Relaxed structures from a DFT study of N on O's site in amorphous In-Zn oxide (In:Zn = 1:3)

They can include metastable forms and reference structures, such as a clean host or a free molecule. Learned potentials proposed many of the starting structures, and made any amorphous part.

A periodic cell (In18NO80Zn54, charge +1), relaxed in r2SCAN:
153
Lattice="12.3963 0 0 0 12.3963 0 0 0 12.3963" pbc="T T T"
O 10.447 2.102 0.212
O 2.585 4.454 0.17
In 10.163 6.834 0.164
O 1.755 7.221 0.178
Zn 7.407 4.484 0.287
O 11.191 8.74 0.251
O 1.636 1.469 0.365
O 9.21 5 0.577
Zn 3.321 8.085 0.948
Zn 0.617 5.713 1.005
Zn 8.743 2.236 1.143
O 1.276 10.275 1.109
Zn 12.304 2.049 1.195
O 4.629 6.506 1.266
Zn 7.091 8.823 1.434
Zn 12.248 11.548 1.382
O 6.57 10.726 1.536
N 4.897 1.686 1.574
O 8.825 7.98 1.568
O 5.301 3.177 1.73
In 8.518 11.296 1.704
Zn 2.962 1.263 1.847
O 12.054 3.858 1.824
In 3.672 4.588 1.891
O 11.396 6.551 2.058
Zn 10.526 8.978 2.098
O 8.046 0.779 2.206
O 10.474 10.948 2.268
In 10.218 4.661 2.421
O 1.881 5.519 2.64
O 12.143 0.662 2.658
Zn 6.045 0.659 2.78
O 8.585 3.398 2.768
O 3.402 8.486 2.816
Zn 2.147 10.028 2.899
O 6.881 5.898 3.004
O 2.44 12.046 3.176
O 2.294 2.587 3.25
In 5.183 7.185 3.262
Zn 0.855 4.008 3.375
O 6.693 8.642 3.468
In 6.448 3.95 3.61
In 8.379 7.279 3.604
Zn 10.834 12.11 3.849
Zn 8.541 1.769 3.871
O 4.427 4.588 3.895
O 0.843 8.604 3.934
O 10.068 8.577 3.945
In 2.235 7.001 4.06
In 1.111 1.084 4.228
O 6.657 1.998 4.223
O 9.847 5.712 4.208
In 11.584 7.088 4.175
O 5.625 11.825 4.253
Zn 6.671 10.265 4.611
Zn 3.739 11.741 4.614
Zn 3.565 3.092 4.723
O 12.36 2.963 4.825
O 8.484 11.013 4.822
O 9.933 1.059 4.92
O 4.063 7.004 5.039
O 0.687 5.903 5.148
O 11.803 11.001 5.298
O 3.998 1.282 5.437
O 2.924 10.197 5.457
Zn 8.485 5.138 5.612
In 10.039 9.87 5.627
Zn 5.898 0.884 5.651
Zn 10.736 2.576 5.844
O 6.608 4.413 5.79
O 8.118 7.042 5.766
In 0.93 9.56 5.854
Zn 8.627 0.087 6.142
Zn 0.802 4.118 6.157
O 11.49 8.047 6.202
O 1.206 0.656 6.257
Zn 5.069 5.502 6.274
O 2.653 3.565 6.441
O 9.271 3.7 6.546
In 3.933 8.708 6.537
O 5.91 9.835 6.5
Zn 9.819 7.262 6.818
O 7.24 1.094 6.989
Zn 7.403 3.036 7.02
O 1.933 7.964 7.025
Zn 0.35 6.67 7.111
Zn 12.198 12.005 7.098
In 2.919 1.43 7.182
O 5.2 7.219 7.238
In 7.061 8.192 7.188
O 8.999 9.036 7.282
O 10.016 11.701 7.356
O 11.112 2.333 7.799
O 0.035 4.811 7.834
O 0.958 10.465 7.874
Zn 10.481 4.278 8.098
Zn 5.559 10.845 8.191
O 4.194 12.374 8.237
Zn 2.788 4.248 8.295
O 4.638 4.8 8.308
O 9.764 6.162 8.336
Zn 10.344 0.773 8.607
Zn 9.137 10.461 8.59
O 3.942 9.648 8.669
Zn 2.619 11.16 8.735
Zn 0.317 2.314 8.813
Zn 1.362 8.613 8.796
O 2.256 2.321 8.934
O 7.206 3.714 8.913
Zn 5.072 6.572 9.037
O 6.986 7.278 9.118
O 12.38 7.303 9.066
O 12.18 0.197 9.156
O 7.284 10.357 9.328
Zn 10.579 7.764 9.477
In 8.236 5.682 9.743
O 10.582 9.764 9.723
Zn 12.304 10.711 9.688
Zn 5.448 3.87 9.817
Zn 0.237 5.548 9.861
O 9.011 0.684 10.02
O 2.05 4.885 9.952
Zn 4.227 0.632 10.097
O 9.742 4.067 10.078
In 8.32 2.59 10.212
Zn 7.535 8.626 10.442
Zn 3.695 8.959 10.427
O 1.379 9.54 10.536
O 2.482 12.154 10.528
O 4.154 7.096 10.63
Zn 7.553 11.78 10.657
O 4.468 2.483 10.778
O 0.19 2.632 10.762
O 9.146 7.408 10.793
Zn 0.7 0.65 11.027
In 2.305 2.981 11.152
O 6.531 5.269 11.162
O 5.753 12.232 11.213
Zn 2.702 6.025 11.359
Zn 11.074 3.743 11.561
Zn 10.391 10.116 11.613
Zn 10.198 0.458 11.651
O 11.803 5.573 11.677
O 11.784 11.742 11.838
Zn 5.622 6.821 11.979
O 6.424 8.622 12.009
Zn 2.294 10.92 11.978
O 8.914 11.297 12.027
O 7.416 2.559 12.081
Zn 5.653 1.617 12.213
Zn 0.67 8.741 12.243
O 3.815 9.696 12.208
Zn 5.532 10.562 12.316

A periodic cell (In18NO80Zn54, charge +1), relaxed in HSE06:
153
Lattice="12.3963 0 0 0 12.3963 0 0 0 12.3963" pbc="T T T"
O 10.449 2.105 0.21
O 2.663 4.439 0.164
In 10.162 6.835 0.159
O 1.763 7.219 0.174
O 11.185 8.732 0.244
Zn 7.422 4.503 0.27
O 1.636 1.484 0.372
O 9.217 5.017 0.589
Zn 0.604 5.746 1.024
Zn 3.325 8.083 0.951
Zn 8.746 2.255 1.145
O 1.27 10.268 1.111
Zn 12.3 2.053 1.216
O 4.651 6.519 1.281
Zn 7.107 8.818 1.426
Zn 12.239 11.538 1.384
O 6.607 10.716 1.522
N 4.901 1.722 1.578
O 8.826 7.956 1.574
In 8.527 11.324 1.665
O 5.286 3.174 1.753
O 12.04 3.865 1.843
Zn 2.965 1.275 1.856
In 3.692 4.613 1.9
O 11.393 6.564 2.068
Zn 10.512 8.964 2.097
O 8.056 0.785 2.196
O 10.455 10.936 2.261
In 10.216 4.677 2.422
O 1.896 5.521 2.63
O 12.141 0.648 2.669
Zn 6.049 0.674 2.778
O 8.591 3.416 2.765
O 3.394 8.483 2.817
Zn 2.144 10.029 2.899
O 6.861 5.903 3.051
O 2.434 12.045 3.188
O 2.276 2.575 3.266
In 5.18 7.209 3.272
Zn 0.855 4.013 3.378
O 6.694 8.641 3.462
In 6.427 3.953 3.618
In 8.371 7.277 3.607
Zn 8.541 1.785 3.858
O 4.415 4.574 3.907
O 0.839 8.593 3.946
O 10.061 8.56 3.949
Zn 10.824 12.096 3.852
In 2.228 7 4.05
In 1.104 1.083 4.227
O 6.659 2.01 4.21
O 9.839 5.72 4.197
In 11.579 7.085 4.18
O 5.62 11.828 4.243
Zn 6.675 10.275 4.606
Zn 3.734 11.74 4.623
Zn 3.546 3.078 4.731
O 12.364 2.956 4.834
O 8.491 11.001 4.843
O 9.925 1.06 4.91
O 4.048 7.009 5.025
O 0.685 5.893 5.116
O 11.787 10.967 5.303
O 3.994 1.274 5.457
O 2.921 10.184 5.465
Zn 5.899 0.894 5.634
Zn 8.472 5.127 5.588
In 10.032 9.847 5.615
Zn 10.738 2.564 5.849
O 6.607 4.402 5.791
O 8.108 7.036 5.763
In 0.932 9.555 5.85
Zn 8.643 0.081 6.146
O 1.2 0.638 6.244
Zn 0.802 4.118 6.159
O 11.479 8.023 6.196
Zn 5.071 5.495 6.274
O 2.644 3.548 6.454
O 9.28 3.711 6.542
In 3.922 8.697 6.534
O 5.9 9.816 6.499
Zn 9.8 7.255 6.811
O 7.245 1.097 6.967
Zn 7.422 3.035 7.029
O 1.922 7.966 7.01
Zn 0.343 6.672 7.104
Zn 12.189 11.99 7.095
In 2.898 1.416 7.179
O 5.194 7.217 7.222
In 7.053 8.185 7.169
O 8.99 9.035 7.263
O 10.028 11.714 7.37
O 11.118 2.34 7.805
O 0.032 4.825 7.825
O 0.95 10.46 7.873
Zn 10.483 4.285 8.091
Zn 5.542 10.826 8.185
O 4.176 12.365 8.237
Zn 2.8 4.221 8.311
O 4.638 4.8 8.318
O 9.759 6.17 8.339
Zn 10.347 0.783 8.614
Zn 9.148 10.449 8.575
O 3.93 9.631 8.67
Zn 2.616 11.148 8.747
Zn 0.318 2.295 8.831
Zn 1.34 8.617 8.78
O 2.261 2.301 8.933
O 7.222 3.71 8.926
Zn 5.078 6.576 9.026
O 6.993 7.282 9.094
O 12.379 7.303 9.072
O 12.181 0.203 9.164
O 7.293 10.366 9.325
Zn 10.577 7.764 9.479
In 8.24 5.696 9.734
O 10.586 9.764 9.723
Zn 12.306 10.718 9.69
Zn 5.458 3.862 9.813
Zn 0.248 5.554 9.863
O 9.008 0.723 10.024
O 2.049 4.87 9.964
Zn 4.219 0.628 10.094
O 9.743 4.086 10.087
In 8.333 2.619 10.236
Zn 7.531 8.626 10.426
Zn 3.676 8.947 10.435
O 1.389 9.535 10.532
O 2.478 12.146 10.54
O 4.156 7.091 10.624
Zn 7.557 11.802 10.634
O 4.463 2.478 10.768
O 0.206 2.637 10.773
O 9.144 7.402 10.795
Zn 0.713 0.655 11.042
In 2.309 2.986 11.164
O 6.55 5.289 11.152
O 5.759 12.237 11.217
Zn 2.717 6.011 11.367
Zn 10.21 0.467 11.638
Zn 11.084 3.75 11.564
Zn 10.398 10.119 11.61
O 11.805 5.582 11.687
O 11.788 11.745 11.838
Zn 5.62 6.831 11.97
O 6.433 8.624 12.001
Zn 2.3 10.902 11.982
O 8.924 11.311 12.006
O 7.416 2.581 12.084
Zn 5.646 1.626 12.21
Zn 0.669 8.736 12.241
O 3.825 9.695 12.21
Zn 5.544 10.561 12.316

A periodic cell (In18NO80Zn54, net moment 1 μB), relaxed in r2SCAN:
153
Lattice="12.3963 0 0 0 12.3963 0 0 0 12.3963" pbc="T T T"
In 10.139 6.813 0.146
O 10.402 2.111 0.244
Zn 5.441 2.161 0.225
O 2.604 4.524 0.155
O 1.767 7.243 0.195
O 11.141 8.721 0.205
O 1.524 1.488 0.344
Zn 7.281 4.485 0.388
Zn 5.162 11.248 0.529
O 9.121 5.037 0.58
Zn 7.186 8.754 0.787
Zn 3.325 8.191 0.93
Zn 0.632 5.713 1
O 1.232 10.249 1.101
Zn 12.219 2.036 1.207
Zn 8.673 2.178 1.154
O 4.684 6.715 1.231
N 4.669 0.675 1.295
O 5.701 3.833 1.347
Zn 12.21 11.529 1.377
O 8.76 8.055 1.547
O 6.59 10.384 1.581
Zn 2.773 0.938 1.762
O 12.054 3.878 1.799
In 3.808 4.775 1.791
In 8.478 11.109 1.907
O 11.4 6.603 2.037
Zn 10.601 8.91 2.082
O 8.017 0.663 2.206
O 10.494 10.883 2.309
In 10.203 4.652 2.372
O 1.908 5.482 2.635
Zn 6.041 0.573 2.672
O 12.121 0.648 2.661
O 8.584 3.37 2.768
O 3.364 8.513 2.84
Zn 2.01 9.968 2.916
O 6.843 6.051 3.06
O 2.297 2.381 3.18
Zn 0.959 3.881 3.266
In 5.219 7.442 3.27
O 2.326 11.914 3.261
In 6.459 4.04 3.465
In 8.357 7.366 3.627
O 4.399 4.416 3.776
Zn 10.806 12.111 3.846
Zn 8.425 1.744 3.861
O 10.101 8.559 3.932
O 6.489 2.017 3.983
O 0.844 8.588 3.992
O 9.852 5.702 4.134
In 2.242 6.968 4.055
O 6.708 8.621 4.067
In 11.58 7.049 4.211
O 5.598 11.824 4.219
In 1.072 1.02 4.275
Zn 3.544 2.976 4.649
Zn 3.719 11.676 4.623
O 8.563 11.065 4.733
O 0.004 2.969 4.788
Zn 6.694 10.38 4.769
O 9.912 1.122 4.85
O 4.069 6.926 4.99
O 0.707 5.942 5.207
O 11.832 11.017 5.317
O 3.957 1.202 5.445
Zn 5.874 0.95 5.538
Zn 8.521 5.096 5.526
In 10.079 9.866 5.6
O 2.942 10.179 5.559
O 6.621 4.396 5.691
Zn 10.764 2.588 5.811
O 8.284 6.973 5.811
In 0.945 9.54 5.938
Zn 8.695 0.124 6.115
Zn 0.846 4.13 6.118
Zn 5.056 5.482 6.165
O 11.515 8.079 6.238
O 1.192 0.69 6.315
O 2.686 3.534 6.402
O 9.297 3.702 6.53
In 3.953 8.722 6.622
O 5.902 9.904 6.616
O 7.248 1.137 6.817
Zn 9.863 7.296 6.936
Zn 7.407 3.069 6.987
In 7.061 8.165 6.988
O 1.989 7.968 7.138
Zn 12.209 12.013 7.141
In 2.946 1.403 7.227
Zn 0.398 6.689 7.171
O 5.211 7.198 7.166
O 8.973 9.094 7.221
O 10.031 11.756 7.354
O 11.121 2.304 7.769
O 0.066 4.795 7.822
O 1.008 10.482 7.919
Zn 10.503 4.238 8.09
Zn 2.792 4.25 8.269
O 4.647 4.778 8.267
Zn 5.574 10.899 8.287
O 4.212 0.019 8.351
O 9.888 6.138 8.407
Zn 9.117 10.515 8.555
Zn 10.324 0.801 8.676
Zn 0.328 2.306 8.785
O 2.26 2.349 8.94
O 7.172 3.613 8.872
O 7.076 7.197 8.92
Zn 1.526 8.605 8.947
O 4.032 9.644 8.862
Zn 2.675 11.13 8.868
Zn 5.121 6.552 8.973
O 0.061 7.319 9.118
O 12.154 0.201 9.184
O 7.316 10.418 9.353
Zn 10.655 7.764 9.544
Zn 12.258 10.697 9.649
In 8.27 5.633 9.711
O 10.524 9.765 9.715
Zn 5.429 3.859 9.803
Zn 0.215 5.515 9.847
O 2.046 4.902 9.934
O 8.979 0.628 10.069
O 9.694 3.975 10.054
Zn 7.623 8.599 10.167
Zn 4.248 0.666 10.26
In 8.221 2.527 10.25
O 4.17 7.076 10.554
Zn 4.526 9.042 10.649
O 1.233 9.607 10.587
O 2.461 12.185 10.577
O 0.158 2.659 10.726
O 9.14 7.393 10.77
O 4.422 2.561 10.901
Zn 7.466 11.697 10.851
Zn 0.655 0.636 11.04
O 6.585 5.189 11.048
In 2.249 3.029 11.16
Zn 2.675 6.107 11.295
O 5.685 12.185 11.266
Zn 11.031 3.714 11.525
O 6.309 8.456 11.564
Zn 10.359 10.151 11.61
Zn 10.087 0.438 11.739
O 11.771 5.552 11.666
Zn 5.596 6.626 11.896
Zn 2.288 10.802 11.899
O 11.701 11.768 11.871
O 7.381 2.478 12.115
Zn 0.624 8.715 12.244
O 8.852 11.239 12.172
O 3.913 9.814 12.337

A periodic cell (In18NO80Zn54, net moment 1 μB), relaxed in HSE06:
153
Lattice="12.3963 0 0 0 12.3963 0 0 0 12.3963" pbc="T T T"
In 10.137 6.812 0.145
O 10.411 2.111 0.23
Zn 5.449 2.196 0.204
O 2.642 4.508 0.154
O 1.774 7.243 0.202
O 11.139 8.71 0.212
O 1.517 1.496 0.35
Zn 7.291 4.496 0.39
Zn 5.185 11.251 0.47
O 9.132 5.049 0.603
Zn 3.333 8.185 0.946
Zn 7.144 8.772 0.897
Zn 0.619 5.739 1.024
O 1.231 10.242 1.109
Zn 12.21 2.037 1.227
Zn 8.691 2.21 1.154
O 4.697 6.709 1.249
N 4.668 0.729 1.293
O 5.706 3.853 1.347
Zn 12.21 11.523 1.384
O 8.757 8.025 1.54
O 6.63 10.488 1.54
Zn 2.755 0.94 1.778
O 12.029 3.88 1.822
In 3.812 4.78 1.79
In 8.524 11.168 1.783
O 11.394 6.609 2.055
Zn 10.57 8.894 2.087
O 8.046 0.677 2.188
O 10.481 10.872 2.302
In 10.196 4.675 2.391
O 1.914 5.482 2.634
Zn 6.069 0.502 2.669
O 12.111 0.633 2.68
O 8.594 3.383 2.776
O 3.356 8.486 2.855
Zn 2.013 9.956 2.923
O 6.836 6.023 3.124
O 2.275 2.372 3.196
Zn 0.949 3.883 3.27
In 5.207 7.397 3.288
O 2.315 11.908 3.277
In 6.436 4.014 3.459
In 8.345 7.368 3.616
Zn 8.426 1.748 3.849
O 4.388 4.397 3.757
O 6.709 8.671 3.826
O 6.486 1.998 3.95
O 10.091 8.547 3.943
Zn 10.788 12.089 3.862
O 0.847 8.575 4.013
O 9.837 5.726 4.144
In 2.237 6.959 4.056
In 11.578 7.053 4.215
O 5.598 11.8 4.231
In 1.061 1.021 4.276
Zn 3.715 11.675 4.635
Zn 3.528 2.969 4.652
Zn 6.708 10.342 4.741
O 12.394 2.964 4.798
O 8.565 11.034 4.804
O 9.897 1.112 4.854
O 4.06 6.917 5
O 0.703 5.935 5.186
O 11.819 10.978 5.332
Zn 5.877 0.948 5.514
O 3.957 1.2 5.455
Zn 8.47 5.108 5.503
In 10.075 9.836 5.612
O 2.947 10.159 5.568
O 6.604 4.368 5.689
Zn 10.746 2.587 5.806
O 8.209 7.001 5.796
In 0.955 9.533 5.939
Zn 8.696 0.107 6.134
Zn 0.839 4.128 6.12
Zn 5.072 5.473 6.202
O 11.501 8.045 6.232
O 1.191 0.671 6.302
O 2.675 3.523 6.408
O 9.294 3.734 6.514
In 3.952 8.696 6.609
O 5.908 9.858 6.594
O 7.247 1.142 6.801
Zn 9.83 7.262 6.884
Zn 7.426 3.064 6.995
O 1.986 7.967 7.13
In 7.07 8.171 7.074
Zn 12.208 11.998 7.139
In 2.93 1.395 7.216
Zn 0.389 6.688 7.165
O 5.218 7.2 7.175
O 8.991 9.068 7.24
O 10.042 11.757 7.375
O 11.119 2.322 7.766
O 0.061 4.803 7.82
O 1.011 10.473 7.917
Zn 10.495 4.255 8.075
O 4.197 0.013 8.331
Zn 2.796 4.227 8.28
O 4.643 4.783 8.273
Zn 5.563 10.88 8.261
O 9.855 6.152 8.391
Zn 9.135 10.5 8.557
Zn 10.33 0.814 8.663
Zn 0.323 2.304 8.793
O 2.262 2.335 8.93
O 7.188 3.62 8.881
Zn 1.501 8.603 8.937
O 4.048 9.637 8.87
Zn 2.688 11.12 8.873
Zn 5.104 6.554 8.983
O 7.058 7.209 8.968
O 0.052 7.313 9.115
O 12.159 0.212 9.186
O 7.322 10.402 9.34
Zn 10.643 7.768 9.517
Zn 12.269 10.708 9.646
In 8.275 5.651 9.722
O 10.544 9.763 9.713
Zn 5.444 3.861 9.799
O 2.05 4.898 9.944
Zn 0.226 5.522 9.852
O 8.976 0.678 10.051
O 9.701 4.007 10.063
Zn 4.244 0.674 10.241
Zn 7.619 8.603 10.229
In 8.241 2.568 10.266
O 4.175 7.078 10.574
O 1.231 9.601 10.587
O 2.465 12.176 10.582
O 0.176 2.671 10.729
Zn 4.53 9.036 10.666
O 9.151 7.388 10.773
Zn 7.469 11.734 10.792
O 4.412 2.572 10.883
Zn 0.674 0.644 11.045
O 6.602 5.202 11.052
In 2.252 3.038 11.162
O 5.695 12.224 11.249
Zn 2.685 6.095 11.313
Zn 11.044 3.726 11.533
O 6.317 8.469 11.63
Zn 10.396 10.147 11.602
Zn 10.119 0.455 11.687
O 11.776 5.564 11.68
Zn 5.607 6.638 11.902
Zn 2.281 10.785 11.897
O 11.717 11.772 11.873
O 7.398 2.505 12.113
O 8.881 11.257 12.095
Zn 0.624 8.71 12.251
O 3.912 9.82 12.346

A periodic cell (In18NO80Zn54, charge -1), relaxed in r2SCAN:
153
Lattice="12.3963 0 0 0 12.3963 0 0 0 12.3963" pbc="T T T"
O 2.608 4.527 0.149
Zn 5.408 2.163 0.243
In 10.139 6.803 0.163
O 1.752 7.242 0.201
O 11.127 8.726 0.225
O 10.383 2.116 0.252
O 1.519 1.503 0.354
Zn 7.28 4.473 0.375
Zn 5.117 11.351 0.391
O 9.124 5.014 0.577
Zn 7.151 8.754 0.81
Zn 3.322 8.197 0.927
Zn 0.627 5.708 1.003
O 1.208 10.256 1.108
N 4.667 0.672 1.219
Zn 12.218 2.036 1.21
Zn 8.643 2.183 1.156
O 4.677 6.717 1.232
O 5.706 3.851 1.347
Zn 12.191 11.538 1.391
O 8.739 8.02 1.531
O 6.55 10.425 1.451
Zn 2.847 0.979 1.779
O 12.04 3.872 1.804
In 3.804 4.78 1.788
In 8.396 11.176 1.835
O 11.392 6.568 2.033
Zn 10.516 8.965 2.065
O 7.953 0.704 2.215
O 10.41 10.925 2.286
In 10.189 4.643 2.389
O 1.901 5.486 2.637
Zn 5.868 0.639 2.709
O 12.077 0.648 2.666
O 8.566 3.373 2.784
O 3.348 8.506 2.843
Zn 2.004 9.971 2.916
O 6.826 6.057 3.093
O 2.256 2.384 3.202
Zn 0.945 3.887 3.272
In 5.213 7.462 3.269
O 2.289 11.902 3.293
In 6.444 4.04 3.473
In 8.341 7.381 3.627
O 4.382 4.405 3.765
Zn 10.744 12.118 3.84
Zn 8.378 1.73 3.871
O 10.101 8.563 3.912
O 6.715 8.696 3.942
O 6.463 2.031 4.041
O 0.847 8.578 3.993
O 9.837 5.721 4.144
In 2.254 6.962 4.07
In 11.587 7.054 4.183
In 1.04 1.008 4.268
O 5.597 11.824 4.272
Zn 3.528 2.972 4.646
Zn 3.71 11.684 4.62
O 12.362 2.977 4.785
Zn 6.691 10.383 4.823
O 8.559 11.061 4.806
O 9.877 1.127 4.862
O 4.087 6.92 4.991
O 0.704 5.937 5.201
O 11.832 11.01 5.29
O 3.942 1.213 5.444
Zn 8.492 5.128 5.529
Zn 5.86 0.934 5.587
In 10.093 9.854 5.59
O 2.945 10.181 5.57
O 6.609 4.419 5.702
Zn 10.734 2.6 5.802
O 8.237 7.012 5.809
In 0.952 9.539 5.932
Zn 0.825 4.121 6.112
Zn 8.684 0.123 6.152
Zn 5.065 5.525 6.175
O 11.518 8.06 6.217
O 1.151 0.707 6.315
O 2.663 3.537 6.401
O 9.282 3.728 6.524
In 3.967 8.784 6.693
O 5.92 9.942 6.69
O 7.246 1.146 6.86
Zn 9.863 7.268 6.901
Zn 7.396 3.079 6.972
O 1.993 7.973 7.141
In 7.084 8.217 7.075
Zn 12.19 12.008 7.132
In 2.912 1.408 7.217
Zn 0.406 6.689 7.164
O 5.222 7.24 7.178
O 9.035 9.071 7.226
O 10.068 11.765 7.358
O 11.109 2.316 7.764
O 0.064 4.795 7.821
O 0.992 10.486 7.912
Zn 10.499 4.24 8.084
O 4.15 0.025 8.308
Zn 2.782 4.253 8.264
O 4.635 4.799 8.251
O 9.883 6.134 8.393
Zn 9.196 10.494 8.548
Zn 5.582 10.921 8.456
Zn 10.328 0.815 8.68
Zn 0.313 2.312 8.79
O 2.241 2.362 8.938
O 7.166 3.627 8.859
O 7.076 7.168 8.943
O 3.998 9.634 8.864
Zn 2.661 11.149 8.86
Zn 5.11 6.565 8.977
Zn 1.533 8.605 8.957
O 0.073 7.308 9.112
O 12.153 0.215 9.199
O 7.419 10.304 9.308
Zn 10.667 7.746 9.536
In 8.271 5.609 9.708
O 10.569 9.744 9.73
Zn 12.278 10.713 9.657
Zn 5.417 3.866 9.783
Zn 0.215 5.503 9.848
O 2.049 4.905 9.935
O 8.973 0.629 10.049
O 9.683 3.959 10.051
Zn 4.239 0.671 10.242
In 8.196 2.516 10.232
Zn 7.661 8.559 10.205
O 4.159 7.089 10.553
O 1.226 9.603 10.597
O 2.438 12.192 10.577
O 0.144 2.677 10.728
Zn 4.552 9.072 10.663
O 9.166 7.356 10.769
Zn 7.481 11.639 10.783
O 5.611 11.819 10.835
O 4.422 2.557 10.863
O 6.575 5.176 11.044
Zn 0.651 0.65 11.059
In 2.247 3.023 11.162
Zn 2.667 6.118 11.294
Zn 11.01 3.717 11.538
O 6.314 8.42 11.564
Zn 10.374 10.163 11.612
Zn 10.081 0.458 11.725
O 11.766 5.55 11.663
Zn 5.581 6.612 11.892
Zn 2.287 10.812 11.909
O 11.691 11.78 11.882
O 7.36 2.46 12.094
O 8.854 11.261 12.124
Zn 0.616 8.723 12.26
O 3.889 9.801 12.333

A periodic cell (In18NO80Zn54, charge -1), relaxed in HSE06:
153
Lattice="12.3963 0 0 0 12.3963 0 0 0 12.3963" pbc="T T T"
O 2.659 4.516 0.143
O 10.39 2.117 0.245
Zn 5.407 2.18 0.242
In 10.135 6.802 0.161
O 1.761 7.242 0.203
O 11.122 8.716 0.225
O 1.516 1.519 0.358
Zn 7.285 4.479 0.371
Zn 5.13 11.371 0.366
O 9.13 5.026 0.594
Zn 7.135 8.766 0.85
Zn 3.331 8.194 0.942
Zn 0.615 5.737 1.025
O 1.206 10.247 1.117
N 4.671 0.682 1.215
Zn 12.213 2.038 1.23
Zn 8.656 2.205 1.158
O 4.694 6.718 1.246
O 5.713 3.867 1.347
O 6.584 10.471 1.423
Zn 12.188 11.528 1.396
O 8.732 8.001 1.531
Zn 2.852 0.987 1.782
O 12.019 3.876 1.824
In 3.813 4.791 1.79
In 8.421 11.216 1.767
O 11.385 6.58 2.046
Zn 10.492 8.949 2.067
O 7.978 0.713 2.205
O 10.396 10.912 2.281
In 10.183 4.662 2.398
O 1.908 5.487 2.632
Zn 5.876 0.617 2.706
O 12.074 0.633 2.679
O 8.574 3.388 2.787
O 3.346 8.487 2.857
Zn 2.008 9.963 2.924
O 6.819 6.045 3.138
O 2.241 2.377 3.21
Zn 0.94 3.889 3.272
In 5.205 7.438 3.291
O 2.285 11.895 3.31
In 6.428 4.029 3.466
In 8.33 7.381 3.623
O 4.376 4.376 3.743
Zn 10.736 12.101 3.849
Zn 8.382 1.74 3.86
O 10.092 8.549 3.919
O 6.709 8.706 3.855
O 6.466 2.029 4.022
O 0.85 8.566 4.012
O 9.828 5.736 4.143
In 2.249 6.954 4.071
In 11.583 7.055 4.189
In 1.04 1.008 4.263
O 5.593 11.815 4.275
Zn 3.515 2.964 4.648
Zn 3.705 11.682 4.639
O 12.363 2.972 4.792
Zn 6.692 10.366 4.802
O 8.561 11.037 4.84
O 9.868 1.119 4.861
O 4.078 6.883 4.981
O 0.7 5.933 5.181
O 11.817 10.972 5.305
O 3.94 1.21 5.457
Zn 8.461 5.128 5.505
Zn 5.861 0.938 5.567
In 10.085 9.828 5.588
O 2.945 10.164 5.584
O 6.597 4.403 5.698
Zn 10.727 2.592 5.801
O 8.199 7.021 5.8
In 0.956 9.53 5.934
Zn 0.821 4.123 6.114
Zn 8.689 0.111 6.158
Zn 5.067 5.524 6.18
O 11.506 8.033 6.212
O 1.15 0.69 6.298
O 2.654 3.526 6.406
O 9.284 3.746 6.512
In 3.961 8.795 6.725
O 5.92 9.924 6.686
O 7.248 1.15 6.841
Zn 9.836 7.248 6.875
Zn 7.41 3.079 6.979
O 1.987 7.977 7.138
In 7.079 8.218 7.092
Zn 12.189 11.994 7.129
In 2.894 1.404 7.208
Zn 0.396 6.69 7.16
O 5.213 7.251 7.171
O 9.035 9.056 7.223
O 10.072 11.77 7.374
O 11.11 2.328 7.764
O 0.059 4.804 7.818
O 0.991 10.478 7.913
Zn 10.494 4.252 8.071
O 4.129 0.027 8.297
Zn 2.791 4.233 8.275
O 4.635 4.799 8.26
O 9.865 6.144 8.389
Zn 9.21 10.476 8.54
Zn 5.578 10.925 8.451
Zn 10.334 0.823 8.672
Zn 0.31 2.308 8.803
O 2.243 2.351 8.932
O 7.18 3.624 8.87
O 7.071 7.171 8.944
O 4.008 9.638 8.869
Zn 2.662 11.148 8.868
Zn 5.108 6.564 8.969
Zn 1.5 8.607 8.95
O 0.064 7.303 9.114
O 12.157 0.223 9.202
O 7.429 10.299 9.301
Zn 10.657 7.747 9.527
In 8.274 5.624 9.709
O 10.58 9.743 9.73
Zn 12.283 10.724 9.661
Zn 5.431 3.863 9.784
O 2.049 4.9 9.945
Zn 0.223 5.507 9.851
O 8.975 0.671 10.042
O 9.685 3.985 10.059
Zn 4.23 0.676 10.23
In 8.214 2.549 10.25
Zn 7.651 8.556 10.217
O 4.166 7.086 10.555
O 1.221 9.602 10.599
O 2.437 12.184 10.587
O 0.16 2.689 10.734
Zn 4.551 9.061 10.676
Zn 7.498 11.664 10.741
O 9.166 7.351 10.773
O 5.626 11.843 10.811
O 4.414 2.56 10.855
O 6.591 5.188 11.041
Zn 0.666 0.659 11.068
In 2.251 3.034 11.166
Zn 2.68 6.108 11.306
Zn 11.019 3.727 11.544
O 6.323 8.422 11.586
Zn 10.394 10.161 11.61
Zn 10.103 0.469 11.697
O 11.768 5.561 11.676
Zn 5.585 6.619 11.89
Zn 2.286 10.794 11.91
O 11.703 11.783 11.883
O 7.372 2.478 12.094
O 8.875 11.276 12.085
Zn 0.615 8.719 12.267
O 3.893 9.803 12.338
